Relaxed surfaces of CuTaO3 (C2/m)

Miller indices refer to the conventional cell with roughly a = 9.5 Å, b = 8.4 Å, c = 6.8 Å, beta = 91.0°. A slab's termination, or an adsorbate's site, needn't be the most stable one. Unless it was free, the lattice is the bulk crystal's, which may come from another functional.

A (001) slab with H2O added as an adsorbate (16 Cu, 2 H, 49 O and 16 Ta atoms), relaxed in r2SCAN with the first 24 atoms held:
83
Lattice="6.3933 0 0 1.3976 12.71 0 0 0 28.4231" pbc="T T F"
O 4.397 4.435 6.525
O 5.097 10.79 6.522
Cu 2.584 4.64 6.89
Cu 3.283 10.995 6.886
O 0.956 4.729 7.799
O 1.655 11.085 7.796
O 4.516 0.386 7.954
Ta 5.351 4.728 8.039
O 5.215 6.74 7.956
Ta 6.05 11.083 8.036
Cu 2.612 0.76 8.086
Cu 3.311 7.115 8.088
O 5.513 2.901 8.746
O 6.211 9.257 8.745
O 1.012 0.769 9.141
O 1.71 7.125 9.141
O 3.716 4.82 9.228
O 4.414 11.174 9.224
Ta 5.343 1.247 9.564
Ta 1.891 5.038 9.642
Ta 6.043 7.604 9.564
Ta 2.59 11.394 9.64
O 6.253 5.517 9.975
O 6.951 11.872 9.973
O 1.638 3.331 10.347
O 2.334 9.689 10.349
O 3.627 1.381 10.398
O 4.326 7.742 10.403
Ta 1.846 1.578 11.166
Ta 2.542 7.934 11.168
O 6.189 1.604 11.32
O 6.882 7.958 11.323
O 2.31 5.913 11.37
O 3.01 12.265 11.372
Cu 5.507 4.976 11.571
Cu 6.223 11.297 11.561
Cu 5.503 0.941 12.922
O 2.278 2.021 12.854
Cu 6.188 7.324 12.943
O 2.943 8.372 12.866
Cu 1.519 5.381 12.989
O 5.455 10.642 13.047
Cu 2.219 11.707 12.985
O 4.725 4.366 13.072
Cu 1.505 1.366 14.334
Cu 2.154 7.747 14.355
O 4.717 0.398 14.532
O 0.832 4.736 14.604
O 5.393 6.787 14.558
O 1.515 11.044 14.591
Ta 5.856 11.075 14.745
Ta 5.182 4.779 14.764
O 4.074 11.339 15.486
O 5.383 2.996 15.555
O 3.432 4.979 15.613
O 5.97 9.337 15.59
O 0.779 0.81 15.926
O 1.436 7.182 15.947
Ta 5.152 1.286 16.23
Ta 5.787 7.624 16.325
Ta 2.363 11.411 16.35
Ta 1.703 5.103 16.363
O 3.322 1.487 16.669
O 6.022 5.543 16.758
O 3.982 7.678 16.815
O 6.719 11.893 16.766
O 2.249 9.747 17.13
O 1.535 3.421 17.174
Ta 1.694 1.592 17.839
Cu 5.109 11.909 17.806
Ta 2.321 7.928 17.922
O 3.208 12.288 17.951
O 6.095 1.572 18.089
O 2.173 5.97 18.057
O 6.696 8.046 18.118
Cu 5.026 4.96 18.191
Cu 4.475 1.546 19
H 2.992 5.102 19.128
Cu 5.094 8.198 19.069
O 2.676 1.92 19.362
O 3.266 8.255 19.431
O 3.758 4.591 19.525
H 3.428 3.675 19.625

A (001) slab with H2O added as an adsorbate (16 Cu, 2 H, 49 O and 16 Ta atoms), relaxed in r2SCAN with the first 24 atoms held:
83
Lattice="6.3933 0 0 1.3976 12.71 0 0 0 28.4231" pbc="T T F"
O 4.397 4.435 6.525
O 5.097 10.79 6.522
Cu 2.584 4.64 6.89
Cu 3.283 10.995 6.886
O 0.956 4.729 7.799
O 1.655 11.085 7.796
O 4.516 0.386 7.954
Ta 5.351 4.728 8.039
O 5.215 6.74 7.956
Ta 6.05 11.083 8.036
Cu 2.612 0.76 8.086
Cu 3.311 7.115 8.088
O 5.513 2.901 8.746
O 6.211 9.257 8.745
O 1.012 0.769 9.141
O 1.71 7.125 9.141
O 3.716 4.82 9.228
O 4.414 11.174 9.224
Ta 5.343 1.247 9.564
Ta 1.891 5.038 9.642
Ta 6.043 7.604 9.564
Ta 2.59 11.394 9.64
O 6.253 5.517 9.975
O 6.951 11.872 9.973
O 1.637 3.332 10.347
O 2.333 9.689 10.347
O 3.627 1.382 10.395
O 4.326 7.743 10.399
Ta 1.845 1.578 11.162
Ta 2.541 7.934 11.164
O 6.188 1.604 11.321
O 6.882 7.958 11.324
O 2.312 5.914 11.369
O 3.01 12.265 11.372
Cu 5.516 4.975 11.576
Cu 6.233 11.3 11.569
Cu 5.514 0.941 12.93
O 2.276 2.019 12.852
Cu 6.2 7.324 12.948
O 2.945 8.373 12.861
Cu 1.531 5.382 12.991
Cu 2.234 11.708 12.991
O 4.747 4.365 13.083
O 5.487 10.65 13.068
Cu 1.524 1.368 14.343
Cu 2.175 7.747 14.359
O 4.74 0.401 14.548
O 0.857 4.739 14.611
O 5.415 6.787 14.569
O 1.547 11.049 14.608
Ta 5.208 4.78 14.774
Ta 5.889 11.077 14.768
O 4.107 11.328 15.515
O 5.416 2.996 15.562
O 3.457 4.973 15.625
O 6.015 9.334 15.601
O 0.811 0.811 15.943
O 1.464 7.183 15.955
Ta 5.181 1.289 16.245
Ta 5.811 7.623 16.336
Ta 1.729 5.103 16.369
Ta 2.393 11.416 16.368
O 3.359 1.494 16.7
O 6.043 5.547 16.767
O 4.004 7.705 16.814
O 6.744 11.9 16.781
O 1.55 3.42 17.173
O 2.258 9.759 17.16
Cu 5.137 11.9 17.825
Ta 1.72 1.598 17.86
Ta 2.343 7.929 17.929
O 3.238 12.296 17.972
O 6.122 1.578 18.11
O 2.206 5.972 18.064
O 6.721 8.035 18.133
Cu 5.051 4.993 18.214
Cu 4.5 1.597 19.014
Cu 5.114 8.157 19.08
H 3.049 5.151 19.189
O 2.696 1.955 19.378
O 3.287 8.236 19.444
H 3.455 3.703 19.626
O 3.804 4.617 19.569

A (001) slab with NH3 added as an adsorbate (16 Cu, 3 H, 1 N, 48 O and 16 Ta atoms), relaxed in r2SCAN with the first 24 atoms held:
84
Lattice="6.3933 0 0 1.3976 12.71 0 0 0 28.4231" pbc="T T F"
O 4.397 4.435 6.525
O 5.097 10.79 6.522
Cu 2.584 4.64 6.89
Cu 3.283 10.995 6.886
O 0.956 4.729 7.799
O 1.655 11.085 7.796
O 4.516 0.386 7.954
Ta 5.351 4.728 8.039
O 5.215 6.74 7.956
Ta 6.05 11.083 8.036
Cu 2.612 0.76 8.086
Cu 3.311 7.115 8.088
O 5.513 2.901 8.746
O 6.211 9.257 8.745
O 1.012 0.769 9.141
O 1.71 7.125 9.141
O 3.716 4.82 9.228
O 4.414 11.174 9.224
Ta 5.343 1.247 9.564
Ta 1.891 5.038 9.642
Ta 6.043 7.604 9.564
Ta 2.59 11.394 9.64
O 6.253 5.517 9.975
O 6.951 11.872 9.973
O 2.334 9.687 10.337
O 3.624 1.382 10.397
O 1.632 3.332 10.352
O 4.327 7.743 10.394
Ta 1.84 1.575 11.161
Ta 2.545 7.937 11.163
O 6.179 1.591 11.33
O 6.888 7.964 11.32
O 2.32 5.917 11.365
O 3.007 12.262 11.374
Cu 5.526 4.966 11.575
Cu 6.234 11.309 11.573
O 2.973 8.398 12.848
O 2.255 2 12.858
Cu 6.219 7.319 12.938
Cu 5.484 0.944 12.951
Cu 1.546 5.369 12.983
Cu 2.23 11.722 13
O 4.759 4.335 13.074
O 5.493 10.671 13.078
Cu 2.22 7.744 14.339
Cu 1.493 1.369 14.354
O 4.698 0.42 14.59
O 0.875 4.702 14.593
O 5.442 6.78 14.553
O 1.546 11.078 14.618
Ta 5.241 4.772 14.755
Ta 5.881 11.077 14.785
O 4.097 11.317 15.525
O 5.376 2.984 15.573
O 3.488 4.981 15.588
O 6.056 9.332 15.591
O 1.521 7.161 15.926
O 0.831 0.825 15.985
Ta 5.19 1.286 16.279
Ta 5.872 7.609 16.318
Ta 1.776 5.074 16.356
Ta 2.374 11.363 16.401
O 6.096 5.558 16.733
O 4.064 7.705 16.804
O 6.762 11.878 16.797
O 3.474 1.452 17.04
O 1.6 3.34 17.085
O 2.291 9.706 17.168
Cu 5.082 11.791 17.748
Ta 1.67 1.566 17.855
Ta 2.408 7.839 17.928
O 2.279 5.901 18.027
O 3.198 12.278 17.995
O 6.095 1.583 18.109
O 6.786 7.979 18.124
Cu 5.318 5.219 18.377
Cu 5.247 2.892 19.084
Cu 5.168 7.903 19.084
O 3.342 8.129 19.456
O 2.218 2.01 19.592
H 3.515 4.625 19.784
N 4.506 4.409 19.853
H 2.957 2.451 20.03
H 4.833 4.688 20.769

A (001) slab (16 Cu, 48 O and 16 Ta atoms), relaxed in r2SCAN with the first 24 atoms held:
80
Lattice="6.3933 0 0 1.3976 12.71 0 0 0 28.4231" pbc="T T F"
O 4.397 4.435 6.525
O 5.097 10.79 6.522
Cu 2.584 4.64 6.89
Cu 3.283 10.995 6.886
O 0.956 4.729 7.799
O 1.655 11.085 7.796
O 4.516 0.386 7.954
Ta 5.351 4.728 8.039
O 5.215 6.74 7.956
Ta 6.05 11.083 8.036
Cu 2.612 0.76 8.086
Cu 3.311 7.115 8.088
O 5.513 2.901 8.746
O 6.211 9.257 8.745
O 1.012 0.769 9.141
O 1.71 7.125 9.141
O 3.716 4.82 9.228
O 4.414 11.174 9.224
Ta 5.343 1.247 9.564
Ta 1.891 5.038 9.642
Ta 6.043 7.604 9.564
Ta 2.59 11.394 9.64
O 6.253 5.517 9.975
O 6.951 11.872 9.973
O 1.636 3.333 10.35
O 2.334 9.689 10.349
O 3.627 1.385 10.399
O 4.326 7.741 10.398
Ta 1.843 1.578 11.166
Ta 2.542 7.934 11.164
O 6.184 1.601 11.324
O 6.883 7.957 11.324
O 2.311 5.912 11.37
O 3.011 12.266 11.37
Cu 5.525 4.954 11.568
Cu 6.224 11.307 11.567
Cu 5.497 0.95 12.937
O 2.255 2.011 12.861
Cu 6.195 7.307 12.937
O 2.953 8.365 12.861
Cu 1.524 5.371 12.987
Cu 2.223 11.725 12.987
O 4.766 4.31 13.064
O 5.467 10.663 13.064
Cu 1.496 1.369 14.357
Cu 2.196 7.725 14.358
O 4.708 0.408 14.554
O 0.838 4.721 14.602
O 5.408 6.764 14.555
O 1.537 11.075 14.602
Ta 5.18 4.741 14.76
Ta 5.879 11.095 14.76
O 3.397 4.936 15.527
O 4.095 11.29 15.527
O 5.386 2.986 15.573
O 6.086 9.341 15.574
O 0.769 0.806 15.951
O 1.469 7.161 15.952
Ta 5.129 1.281 16.281
Ta 5.829 7.636 16.282
Ta 1.68 5.075 16.361
Ta 2.379 11.429 16.361
O 3.306 1.501 16.699
O 4.005 7.857 16.7
O 6.011 5.553 16.784
O 6.709 11.907 16.784
O 1.51 3.421 17.179
O 2.209 9.775 17.18
Cu 4.411 5.563 17.841
Cu 5.108 11.916 17.838
Ta 1.667 1.594 17.887
Ta 2.368 7.949 17.889
O 2.507 5.936 17.971
O 3.204 12.291 17.97
O 6.063 1.592 18.127
O 6.763 7.947 18.129
Cu 4.436 1.682 19.038
Cu 5.136 8.036 19.039
O 2.622 1.887 19.4
O 3.323 8.241 19.402
